Relaxed crystal structures

Na3CdOF3 (P4/mmm), relaxed in r2SCAN:
{"group": "P4/mmm", "cell": {"a": 3.227, "c": 9.476}, "sites": [["Cd", "1a", 0, 0, 0], ["O", "1c", 0.5, 0.5, 0], ["F", "2g", 0, 0, 0.2596], ["Na", "2h", 0.5, 0.5, 0.2551], ["Na", "1b", 0, 0, 0.5], ["F", "1d", 0.5, 0.5, 0.5]]}

Cs2PbCdO4 (I-4), relaxed in r2SCAN:
{"group": "I-4", "cell": {"a": 6.515, "c": 8.236}, "sites": [["Cd", "2a", 0, 0, 0], ["Pb", "2c", 0, 0.5, 0.25], ["Cs", "2b", 0, 0, 0.5], ["Cs", "2d", 0, 0.5, 0.75], ["O", "8g", 0.1396, 0.2642, 0.12]]}

Rb2CdOF2 (Immm), relaxed in r2SCAN:
{"group": "Immm", "cell": {"a": 3.907, "b": 4.063, "c": 15.208}, "sites": [["Cd", "2a", 0, 0, 0], ["O", "2d", 0, 0.5, 0], ["F", "4i", 0, 0, 0.1584], ["Rb", "4i", 0, 0, 0.3449]]}

K4CdSF4 (I4/mmm), relaxed in r2SCAN:
{"group": "I4/mmm", "cell": {"a": 3.731, "c": 27.834}, "sites": [["Cd", "2a", 0, 0, 0], ["S", "2b", 0, 0, 0.5], ["F", "4e", 0, 0, 0.1025], ["K", "4e", 0, 0, 0.2013], ["F", "4e", 0, 0, 0.2966], ["K", "4e", 0, 0, 0.3915]]}

Na4CdOF4 (P4/nmm), relaxed in r2SCAN:
{"group": "P4/nmm", "origin": 1, "cell": {"a": 3.25, "c": 23.28}, "sites": [["Cd", "2c", 0, 0.5, 0.0506], ["F", "2c", 0, 0.5, 0.1566], ["Na", "2c", 0, 0.5, 0.2545], ["F", "2c", 0, 0.5, 0.3526], ["Na", "2c", 0, 0.5, 0.4509], ["F", "2c", 0, 0.5, 0.5491], ["Na", "2c", 0, 0.5, 0.6474], ["F", "2c", 0, 0.5, 0.7458], ["Na", "2c", 0, 0.5, 0.845], ["O", "2c", 0, 0.5, 0.9474]]}

Na4CdOF4 (I4/mmm), relaxed in r2SCAN:
{"group": "I4/mmm", "cell": {"a": 3.256, "c": 69.623}, "sites": [["Cd", "2a", 0, 0, 0], ["O", "4e", 0, 0, 0.0347], ["Na", "4e", 0, 0, 0.069], ["F", "4e", 0, 0, 0.1021], ["Na", "4e", 0, 0, 0.135], ["F", "4e", 0, 0, 0.1679], ["Na", "4e", 0, 0, 0.2007], ["F", "4e", 0, 0, 0.2336], ["Na", "4e", 0, 0, 0.2664], ["F", "4e", 0, 0, 0.2993], ["Na", "4e", 0, 0, 0.3321], ["F", "4e", 0, 0, 0.365], ["Na", "4e", 0, 0, 0.3978], ["F", "4e", 0, 0, 0.4305], ["Cd", "4e", 0, 0, 0.4658], ["O", "2b", 0, 0, 0.5]]}

Na4CdOF4 (P42/m), relaxed in r2SCAN:
{"group": "P4_2/m", "cell": {"a": 10.406, "c": 4.556}, "sites": [["Cd", "4j", 0.1456, 0.049, 0], ["O", "4j", 0.1523, 0.0513, 0.5], ["Na", "4j", 0.3529, 0.9514, 0.5], ["F", "4j", 0.3557, 0.9502, 0], ["Na", "4j", 0.2532, 0.2517, 0.5], ["F", "4j", 0.2548, 0.2546, 0], ["Na", "4j", 0.4509, 0.1523, 0], ["F", "4j", 0.4529, 0.1522, 0.5], ["Na", "4j", 0.5479, 0.3512, 0.5], ["F", "4j", 0.5491, 0.351, 0]]}
